Relaxed structures from a DFT study of CC(O)O adsorbed on Mo(110)

They can include metastable forms and reference structures, such as a clean host or a free molecule. Learned potentials proposed many of the starting structures, and made any amorphous part.

A slab (C2Mo64O2), relaxed in rev-vdW-DF2 with the first 32 atoms held:
68
Lattice="10.9074 0 0 -3.6358 10.2836 0 0 0 22.5" pbc="T T F"
Mo 0 0 6
Mo 2.727 0 6
Mo 5.454 0 6
Mo 8.181 0 6
Mo -0.909 2.571 6
Mo 1.818 2.571 6
Mo 4.545 2.571 6
Mo 7.272 2.571 6
Mo -1.818 5.142 6
Mo 0.909 5.142 6
Mo 3.636 5.142 6
Mo 6.363 5.142 6
Mo -2.727 7.713 6
Mo 0 7.713 6
Mo 2.727 7.713 6
Mo 5.454 7.713 6
Mo 0.909 1.285 8.226
Mo 3.636 1.285 8.226
Mo 6.363 1.285 8.226
Mo 9.089 1.285 8.226
Mo 0 3.856 8.226
Mo 2.727 3.856 8.226
Mo 5.454 3.856 8.226
Mo 8.181 3.856 8.226
Mo -0.909 6.427 8.226
Mo 1.818 6.427 8.226
Mo 4.545 6.427 8.226
Mo 7.272 6.427 8.226
Mo -1.818 8.998 8.226
Mo 0.909 8.998 8.226
Mo 3.636 8.998 8.226
Mo 6.363 8.998 8.226
Mo 0.004 0.005 10.435
Mo 0.92 5.111 10.44
Mo -0.018 7.664 10.421
Mo 2.726 0.009 10.453
Mo 5.467 0.006 10.498
Mo 8.188 0.01 10.452
Mo -0.899 2.572 10.466
Mo 1.848 2.56 10.474
Mo 4.553 2.562 10.484
Mo 7.279 2.595 10.451
Mo 3.625 5.145 10.484
Mo 6.351 5.15 10.465
Mo 9.085 5.135 10.462
Mo 2.705 7.715 10.499
Mo 5.44 7.724 10.464
Mo 8.169 7.712 10.453
Mo 0.961 1.271 12.602
Mo 9.16 1.313 12.566
Mo 6.385 1.386 12.629
Mo 0.037 3.889 12.599
Mo 2.754 3.871 12.612
Mo 5.472 3.854 12.629
Mo 8.189 3.874 12.589
Mo -0.894 6.381 12.556
Mo 4.603 6.42 12.608
Mo 7.264 6.43 12.605
Mo -1.91 8.99 12.569
Mo 0.743 8.967 12.554
Mo 6.354 9.024 12.607
Mo 3.627 1.28 12.719
Mo 1.847 6.491 12.734
Mo 3.765 9.057 12.713
C 2.166 8.121 13.976
O 6.687 0.011 14.361
C 1.975 9.473 14.402
O 0.756 10.038 14.428

A slab (C2Mo64O2), relaxed in rev-vdW-DF2 with the first 32 atoms held:
68
Lattice="10.9074 0 0 -3.6358 10.2836 0 0 0 22.5" pbc="T T F"
Mo 0 0 6
Mo 2.727 0 6
Mo 5.454 0 6
Mo 8.181 0 6
Mo -0.909 2.571 6
Mo 1.818 2.571 6
Mo 4.545 2.571 6
Mo 7.272 2.571 6
Mo -1.818 5.142 6
Mo 0.909 5.142 6
Mo 3.636 5.142 6
Mo 6.363 5.142 6
Mo -2.727 7.713 6
Mo 0 7.713 6
Mo 2.727 7.713 6
Mo 5.454 7.713 6
Mo 0.909 1.285 8.226
Mo 3.636 1.285 8.226
Mo 6.363 1.285 8.226
Mo 9.089 1.285 8.226
Mo 0 3.856 8.226
Mo 2.727 3.856 8.226
Mo 5.454 3.856 8.226
Mo 8.181 3.856 8.226
Mo -0.909 6.427 8.226
Mo 1.818 6.427 8.226
Mo 4.545 6.427 8.226
Mo 7.272 6.427 8.226
Mo -1.818 8.998 8.226
Mo 0.909 8.998 8.226
Mo 3.636 8.998 8.226
Mo 6.363 8.998 8.226
Mo 2.728 0 10.448
Mo -0.896 2.577 10.45
Mo 2.722 7.687 10.439
Mo 10.903 0.003 10.483
Mo 1.821 2.566 10.47
Mo 4.541 2.574 10.451
Mo 7.278 2.569 10.476
Mo 0.907 5.137 10.467
Mo 3.636 5.139 10.463
Mo 6.363 5.144 10.462
Mo 9.088 5.139 10.466
Mo -0.002 7.71 10.46
Mo 5.451 7.707 10.468
Mo 8.175 7.712 10.455
Mo 1.819 10.277 10.47
Mo 4.548 10.279 10.486
Mo 0.959 1.295 12.592
Mo 3.632 1.28 12.612
Mo 8.198 3.849 12.587
Mo -0.001 3.868 12.595
Mo 2.735 3.867 12.597
Mo 5.461 3.862 12.606
Mo -0.895 6.418 12.595
Mo 1.839 6.432 12.594
Mo 4.552 6.446 12.611
Mo 7.256 6.458 12.609
Mo -1.79 8.987 12.594
Mo 0.893 8.994 12.58
Mo 3.628 8.988 12.634
Mo 6.261 1.338 12.673
Mo 9.077 1.301 12.659
Mo 6.477 8.962 12.691
C 7.618 0.33 13.896
O 9.881 0.047 14.287
C 8.591 0.068 14.958
O 4.861 10.232 16.147

A slab (C2Mo64O2), relaxed in rev-vdW-DF2 with the first 32 atoms held:
68
Lattice="10.9074 0 0 -3.6358 10.2836 0 0 0 22.5" pbc="T T F"
Mo 0 0 6
Mo 2.727 0 6
Mo 5.454 0 6
Mo 8.181 0 6
Mo -0.909 2.571 6
Mo 1.818 2.571 6
Mo 4.545 2.571 6
Mo 7.272 2.571 6
Mo -1.818 5.142 6
Mo 0.909 5.142 6
Mo 3.636 5.142 6
Mo 6.363 5.142 6
Mo -2.727 7.713 6
Mo 0 7.713 6
Mo 2.727 7.713 6
Mo 5.454 7.713 6
Mo 0.909 1.285 8.226
Mo 3.636 1.285 8.226
Mo 6.363 1.285 8.226
Mo 9.089 1.285 8.226
Mo 0 3.856 8.226
Mo 2.727 3.856 8.226
Mo 5.454 3.856 8.226
Mo 8.181 3.856 8.226
Mo -0.909 6.427 8.226
Mo 1.818 6.427 8.226
Mo 4.545 6.427 8.226
Mo 7.272 6.427 8.226
Mo -1.818 8.998 8.226
Mo 0.909 8.998 8.226
Mo 3.636 8.998 8.226
Mo 6.363 8.998 8.226
Mo 8.181 -0.001 10.441
Mo -0.899 2.571 10.431
Mo -2.713 7.722 10.446
Mo 2.715 7.717 10.437
Mo 0.004 0.001 10.451
Mo 2.731 0 10.467
Mo 1.824 2.573 10.461
Mo 4.546 2.556 10.452
Mo 7.266 2.574 10.484
Mo 0.903 5.143 10.457
Mo 3.641 5.129 10.48
Mo 6.364 5.141 10.514
Mo 9.075 5.153 10.495
Mo -0.002 7.71 10.467
Mo 5.464 7.706 10.468
Mo 1.815 10.282 10.463
Mo 6.34 1.216 12.578
Mo 0.908 1.292 12.586
Mo 3.643 1.296 12.6
Mo 9.097 1.269 12.598
Mo -0.019 3.85 12.606
Mo 2.752 3.843 12.585
Mo -0.878 6.414 12.618
Mo 1.786 6.428 12.612
Mo -1.804 9.015 12.585
Mo 0.909 8.988 12.601
Mo 3.628 9.012 12.607
Mo 6.384 9.009 12.576
Mo 8.296 3.687 12.655
Mo 5.433 3.869 12.719
Mo 4.427 6.532 12.653
Mo 7.265 6.551 12.745
C 5.677 5.618 13.954
O 7.08 3.814 14.394
C 6.891 5.165 14.518
O 7.885 5.97 14.763

A slab (C2Mo64O2), relaxed in rev-vdW-DF2 with the first 32 atoms held:
68
Lattice="10.9074 0 0 -3.6358 10.2836 0 0 0 22.5" pbc="T T F"
Mo 0 0 6
Mo 2.727 0 6
Mo 5.454 0 6
Mo 8.181 0 6
Mo -0.909 2.571 6
Mo 1.818 2.571 6
Mo 4.545 2.571 6
Mo 7.272 2.571 6
Mo -1.818 5.142 6
Mo 0.909 5.142 6
Mo 3.636 5.142 6
Mo 6.363 5.142 6
Mo -2.727 7.713 6
Mo 0 7.713 6
Mo 2.727 7.713 6
Mo 5.454 7.713 6
Mo 0.909 1.285 8.226
Mo 3.636 1.285 8.226
Mo 6.363 1.285 8.226
Mo 9.089 1.285 8.226
Mo 0 3.856 8.226
Mo 2.727 3.856 8.226
Mo 5.454 3.856 8.226
Mo 8.181 3.856 8.226
Mo -0.909 6.427 8.226
Mo 1.818 6.427 8.226
Mo 4.545 6.427 8.226
Mo 7.272 6.427 8.226
Mo -1.818 8.998 8.226
Mo 0.909 8.998 8.226
Mo 3.636 8.998 8.226
Mo 6.363 8.998 8.226
Mo 1.829 2.578 10.444
Mo 7.266 2.575 10.439
Mo -1.813 5.138 10.446
Mo 0.001 7.712 10.447
Mo 5.451 7.7 10.444
Mo 1.824 10.281 10.445
Mo 2.725 0.001 10.491
Mo -0.904 2.568 10.468
Mo 4.546 2.569 10.468
Mo 0.909 5.139 10.455
Mo 3.64 5.138 10.463
Mo 6.366 5.141 10.468
Mo 2.729 7.713 10.455
Mo 8.178 7.714 10.491
Mo -3.626 10.277 10.521
Mo 4.549 10.28 10.467
Mo 3.69 1.296 12.577
Mo 6.353 1.279 12.609
Mo 0.023 3.84 12.589
Mo 2.727 3.856 12.59
Mo 5.459 3.853 12.596
Mo 8.183 3.868 12.609
Mo -0.89 6.417 12.61
Mo 1.833 6.416 12.586
Mo 4.545 6.426 12.589
Mo 7.281 6.374 12.578
Mo 0.925 8.985 12.61
Mo 3.657 8.982 12.589
Mo 0.876 1.364 12.699
Mo 8.978 1.365 12.664
Mo 6.275 9.002 12.697
Mo -1.621 8.864 12.756
C 10.265 0.452 13.978
O 1.697 0.182 14.388
O 7.658 8.616 14.386
C -3.192 9.965 14.416

A slab (C2Mo64O2), relaxed in rev-vdW-DF2 with the first 32 atoms held:
68
Lattice="10.9074 0 0 -3.6358 10.2836 0 0 0 22.5" pbc="T T F"
Mo 0 0 6
Mo 2.727 0 6
Mo 5.454 0 6
Mo 8.181 0 6
Mo -0.909 2.571 6
Mo 1.818 2.571 6
Mo 4.545 2.571 6
Mo 7.272 2.571 6
Mo -1.818 5.142 6
Mo 0.909 5.142 6
Mo 3.636 5.142 6
Mo 6.363 5.142 6
Mo -2.727 7.713 6
Mo 0 7.713 6
Mo 2.727 7.713 6
Mo 5.454 7.713 6
Mo 0.909 1.285 8.226
Mo 3.636 1.285 8.226
Mo 6.363 1.285 8.226
Mo 9.089 1.285 8.226
Mo 0 3.856 8.226
Mo 2.727 3.856 8.226
Mo 5.454 3.856 8.226
Mo 8.181 3.856 8.226
Mo -0.909 6.427 8.226
Mo 1.818 6.427 8.226
Mo 4.545 6.427 8.226
Mo 7.272 6.427 8.226
Mo -1.818 8.998 8.226
Mo 0.909 8.998 8.226
Mo 3.636 8.998 8.226
Mo 6.363 8.998 8.226
Mo 7.26 2.543 10.433
Mo 0.022 7.733 10.433
Mo 2.724 0.006 10.467
Mo 5.453 0.001 10.466
Mo 1.793 2.589 10.462
Mo 4.538 2.571 10.467
Mo 9.994 2.571 10.468
Mo -1.803 5.131 10.476
Mo 0.907 5.146 10.468
Mo 3.639 5.143 10.458
Mo 6.368 5.134 10.471
Mo -2.718 7.71 10.472
Mo 2.732 7.712 10.466
Mo 5.462 7.707 10.462
Mo 4.547 10.279 10.466
Mo 7.272 10.28 10.458
Mo 0.876 1.318 12.599
Mo 3.65 1.275 12.59
Mo 6.364 1.28 12.599
Mo 9.077 1.279 12.59
Mo 5.441 3.848 12.581
Mo 8.146 3.812 12.607
Mo 2.684 3.876 12.599
Mo 1.819 6.44 12.591
Mo 4.558 6.412 12.604
Mo -0.879 6.474 12.607
Mo -1.815 9.012 12.581
Mo 0.914 8.999 12.599
Mo 3.639 8.995 12.595
Mo 6.381 8.991 12.604
Mo 7.245 6.446 12.676
Mo 0.087 3.794 12.893
C 8.733 5.394 13.842
O -0.404 4.135 14.778
C -1.499 4.904 15.082
O 9.057 5.139 16.214
